Relaxed crystal structures

BaTeSe2 (Pm), relaxed in r2SCAN+rVV10:
{"group": "Pm", "cell": {"a": 4.281, "b": 5.394, "c": 5.427, "beta": 90.31}, "sites": [["Ba", "1a", 0, 0, 0], ["Te", "1b", 0.3476, 0.5, 0.5375], ["Se", "1a", 0.5024, 0, 0.5003], ["Se", "1b", 0.5079, 0.5, 0.0059]]}

AgAuTe2Se2 (P2/c), relaxed in r2SCAN+rVV10:
{"group": "P2/c", "cell": {"a": 8.644, "b": 4.363, "c": 9.745, "beta": 122.68}, "sites": [["Ag", "2e", 0, -0.017, 0.25], ["Au", "2b", 0.5, 0.5, 0], ["Te", "4g", 0.3008, 0.0985, 0.5528], ["Se", "4g", 0.2153, 0.4516, 0.7176]]}

AgTeSe (P2/c), relaxed in r2SCAN+rVV10:
{"group": "P2/c", "cell": {"a": 8.613, "b": 4.365, "c": 9.79, "beta": 123.15}, "sites": [["Ag", "2a", 0, 0, 0], ["Ag", "2f", 0.5, 0.5007, 0.25], ["Te", "4g", 0.301, 0.0438, 0.8097], ["Se", "4g", 0.1981, 0.3847, 0.9638]]}

AsTeSe2 (P1), relaxed in r2SCAN+rVV10:
{"group": "P1", "cell": {"a": 4.731, "b": 6.494, "c": 9.32, "alpha": 83.84, "beta": 103.87, "gamma": 113.53}, "sites": [["As", "1a", 0, 0, 0], ["As", "1a", 0.3457, 0.4919, 0.7896], ["Te", "1a", 0.1882, 0.0903, 0.4046], ["Te", "1a", 0.127, 0.4928, 0.3755], ["Se", "1a", -0.1098, 0.4771, 0.5986], ["Se", "1a", 0.0659, 0.3917, -0.0098], ["Se", "1a", 0.5315, 0.8936, 0.8015], ["Se", "1a", 0.7211, 0.8827, 0.1993]]}

Ag2TeSe (Cm), relaxed in r2SCAN+rVV10:
{"group": "Cm", "cell": {"a": 8.113, "b": 4.447, "c": 6.749, "beta": 121.44}, "sites": [["Ag", "2a", 0, 0, 0], ["Ag", "2a", 0.3462, 0, 0.6517], ["Te", "2a", 0.6068, 0, 0.5188], ["Se", "2a", 0.3476, 0, 0.0642]]}
